Relaxed structures from a DFT study of Sb substituting for Si at the coincidence interface of tetragonal WSi2(110) with Ti-terminated TiN(111)

They can include metastable forms and reference structures, such as a clean host or a free molecule. Learned potentials proposed many of the starting structures, and made any amorphous part.

A slab (N27SbSi47Ti36W24, net moment 4.3 μB), relaxed in r2SCAN with the first 30 atoms held:
135
Lattice="9.0291 0 0 4.4596 7.8509 0 0 0 33.88" pbc="T T F"
N 1.391 0.818 12.52
N 4.408 0.818 12.522
N 7.414 0.821 12.527
N 2.881 3.44 12.522
N 5.901 3.442 12.517
N 8.901 3.417 12.461
N 4.369 6.053 12.527
N 7.361 6.063 12.461
N 10.404 6.063 12.454
Ti 8.886 5.18 13.422
Ti 10.402 2.576 13.632
Ti 7.371 7.783 13.632
Ti 4.413 2.576 13.725
Ti 7.414 2.59 13.675
Ti 5.907 5.179 13.675
Ti 11.871 5.183 13.668
Ti 10.363 7.774 13.668
Ti 13.374 7.792 13.751
Si 8.937 2.497 15.885
Si 11.16 3.834 15.91
Si 6.61 3.855 15.916
Si 6.579 6.549 15.885
Si 11.193 6.523 15.89
Si 8.839 7.822 15.91
W 6.65 1.259 16.034
W 4.373 5.172 16.034
W 8.887 5.18 15.976
W 2.151 1.26 16.056
Si 4.372 2.553 16.194
Si 13.402 7.808 16.215
Sb 6.286 3.666 4.334
Ti 4.42 2.581 6.484
Ti 7.409 2.555 6.53
Ti 10.423 2.568 6.499
Ti 5.875 5.191 6.53
Ti 8.872 5.172 6.467
Ti 11.894 5.188 6.496
Ti 7.374 7.806 6.499
Ti 10.379 7.791 6.496
Ti 13.391 7.802 6.512
N 2.892 1.691 7.599
N 5.902 1.686 7.603
N 8.945 1.678 7.621
N 4.375 4.31 7.603
N 7.392 4.31 7.628
N 10.401 4.315 7.593
N 8.882 6.924 7.593
N 11.89 6.928 7.612
N 5.87 6.961 7.621
Ti 1.401 0.823 8.819
Ti 4.408 0.828 8.814
Ti 7.417 0.824 8.833
Ti 2.89 3.435 8.814
Ti 5.886 3.434 8.819
Ti 8.916 3.433 8.806
Ti 4.373 6.054 8.833
Ti 7.382 6.068 8.806
Ti 10.386 6.053 8.794
N 8.89 5.182 10.039
N 4.395 2.566 10.083
N 7.404 2.554 10.065
N 10.418 2.558 10.066
N 5.871 5.188 10.065
N 11.912 5.186 10.061
N 7.364 7.807 10.067
N 10.386 7.807 10.061
N 13.387 7.8 10.075
Ti 2.905 1.699 11.332
Ti 5.898 1.695 11.348
Ti 8.918 1.696 11.315
Ti 4.381 4.303 11.348
Ti 7.372 4.298 11.265
Ti 10.422 4.306 11.267
Ti 5.873 6.929 11.315
Ti 8.885 6.947 11.267
Ti 11.88 6.922 11.313
Si 5.531 0.598 18.248
Si 7.78 1.914 18.246
W 10.026 3.22 18.248
Si 3.244 4.527 18.248
Si 7.769 4.53 18.208
Si 5.499 5.832 18.246
Si 10.005 5.832 18.203
W 7.744 7.141 18.248
Si 1.034 0.611 18.313
Si 3.252 1.901 18.305
W 5.528 3.226 18.279
W 12.244 7.135 18.282
W 2.142 1.256 20.542
W 6.654 1.257 20.529
Si 4.4 2.571 20.548
Si 8.908 2.575 20.528
Si 6.639 3.874 20.54
Si 11.14 3.873 20.526
W 4.371 5.179 20.529
W 8.885 5.181 20.519
Si 6.63 6.488 20.528
Si 11.13 6.487 20.541
Si 8.862 7.787 20.526
Si 13.373 7.793 20.543
Si 1.022 0.605 22.81
Si 5.533 0.603 22.803
Si 3.264 1.91 22.818
Si 7.78 1.912 22.811
W 5.52 3.223 22.801
W 10.031 3.211 22.789
Si 3.249 4.528 22.803
Si 7.768 4.531 22.8
Si 5.497 5.835 22.811
Si 9.998 5.829 22.813
W 12.259 7.145 22.78
W 7.738 7.152 22.789
W 6.658 1.25 25.032
W 2.144 1.258 25.048
W 4.366 5.187 25.032
W 8.91 5.196 24.997
Si 4.406 2.575 25.107
Si 8.888 2.598 25.123
Si 6.653 3.882 25.131
Si 11.142 3.869 25.1
Si 6.64 6.46 25.123
Si 11.126 6.486 25.071
Si 8.858 7.793 25.1
Si 13.387 7.802 25.072
W 5.527 3.228 27.239
W 10.018 3.203 27.246
W 7.724 7.144 27.246
W 12.239 7.134 27.177
Si 3.243 1.898 27.345
Si 0.998 0.591 27.35
Si 5.576 0.594 27.353
Si 7.758 1.843 27.384
Si 3.261 4.57 27.353
Si 9.958 5.806 27.352
Si 5.426 5.851 27.384

A slab (N27SbSi47Ti36W24, net moment 5.3 μB), relaxed in r2SCAN with the first 30 atoms held:
135
Lattice="9.0291 0 0 4.4596 7.8509 0 0 0 33.88" pbc="T T F"
N 1.391 0.818 12.52
N 4.408 0.818 12.522
N 7.414 0.821 12.527
N 2.881 3.44 12.522
N 5.901 3.442 12.517
N 8.901 3.417 12.461
N 4.369 6.053 12.527
N 7.361 6.063 12.461
N 10.404 6.063 12.454
Ti 8.886 5.18 13.422
Ti 10.402 2.576 13.632
Ti 7.371 7.783 13.632
Ti 4.413 2.576 13.725
Ti 7.414 2.59 13.675
Ti 5.907 5.179 13.675
Ti 11.871 5.183 13.668
Ti 10.363 7.774 13.668
Ti 13.374 7.792 13.751
Si 8.937 2.497 15.885
Si 11.16 3.834 15.91
Si 6.61 3.855 15.916
Si 6.579 6.549 15.885
Si 11.193 6.523 15.89
Si 8.839 7.822 15.91
W 6.65 1.259 16.034
W 4.373 5.172 16.034
W 8.887 5.18 15.976
W 2.151 1.26 16.056
Si 4.372 2.553 16.194
Si 13.402 7.808 16.215
Ti 4.404 2.571 6.504
Ti 7.401 2.569 6.502
Ti 10.422 2.562 6.503
Ti 5.883 5.178 6.503
Ti 8.9 5.188 6.504
Ti 11.904 5.186 6.503
Ti 7.369 7.808 6.503
Ti 10.382 7.801 6.503
Ti 13.395 7.804 6.501
N 2.901 1.696 7.611
N 5.909 1.693 7.612
N 8.916 1.693 7.608
N 4.384 4.313 7.612
N 7.395 4.312 7.606
N 10.406 4.309 7.604
N 5.869 6.928 7.608
N 8.88 6.932 7.604
N 11.896 6.932 7.609
Ti 1.398 0.821 8.82
Ti 4.408 0.823 8.82
Ti 7.418 0.823 8.826
Ti 2.886 3.438 8.82
Ti 5.894 3.438 8.82
Ti 8.904 3.436 8.802
Ti 4.372 6.055 8.826
Ti 7.379 6.057 8.802
Ti 10.393 6.057 8.802
N 8.891 5.183 10.043
N 4.398 2.567 10.084
N 7.404 2.555 10.063
N 10.416 2.555 10.064
N 5.872 5.187 10.064
N 11.913 5.187 10.065
N 7.36 7.807 10.064
N 10.388 7.808 10.065
N 13.386 7.799 10.072
Ti 2.906 1.699 11.334
Ti 5.899 1.695 11.348
Ti 8.918 1.697 11.312
Ti 4.381 4.303 11.348
Ti 7.372 4.299 11.268
Ti 10.421 4.304 11.27
Ti 5.874 6.928 11.312
Ti 8.883 6.946 11.27
Ti 11.88 6.922 11.316
Si 5.532 0.597 18.248
Si 7.781 1.913 18.246
W 10.027 3.22 18.248
Si 3.245 4.527 18.248
Si 7.77 4.53 18.208
Si 5.5 5.832 18.246
Si 10.006 5.831 18.203
W 7.745 7.14 18.248
Si 1.036 0.61 18.313
Si 3.253 1.901 18.305
W 5.529 3.225 18.279
W 12.245 7.134 18.281
W 2.144 1.255 20.542
W 6.657 1.255 20.529
Si 4.402 2.57 20.548
Si 8.911 2.574 20.529
Si 6.641 3.873 20.539
Si 11.142 3.872 20.527
W 4.373 5.18 20.529
W 8.888 5.181 20.517
Si 6.633 6.488 20.529
Si 11.133 6.487 20.542
Si 8.863 7.787 20.527
Si 13.374 7.792 20.543
Si 1.023 0.603 22.812
Si 5.536 0.605 22.805
Si 3.265 1.908 22.821
Si 7.783 1.91 22.81
W 5.524 3.222 22.798
W 10.034 3.209 22.787
Si 3.254 4.526 22.805
Si 7.774 4.532 22.794
Si 5.498 5.835 22.81
Si 10 5.828 22.814
W 12.261 7.144 22.787
W 7.74 7.15 22.787
W 2.143 1.255 25.047
W 6.661 1.251 25.036
W 4.371 5.185 25.036
W 8.917 5.198 24.995
Si 4.408 2.573 25.099
Si 8.901 2.597 25.127
Si 6.652 3.879 25.111
Si 11.147 3.862 25.101
Si 6.648 6.468 25.127
Si 11.14 6.492 25.065
Si 8.857 7.796 25.101
Si 13.382 7.796 25.087
W 5.545 3.235 27.245
W 12.23 7.126 27.207
Si 3.255 1.902 27.338
W 10.034 3.195 27.262
Si 9.954 5.801 27.3
W 7.727 7.158 27.262
Si 1.022 0.602 27.363
Si 5.562 0.618 27.354
Si 7.74 1.841 27.374
Si 3.278 4.542 27.354
Si 5.417 5.832 27.374
Sb 7.864 4.585 28.721
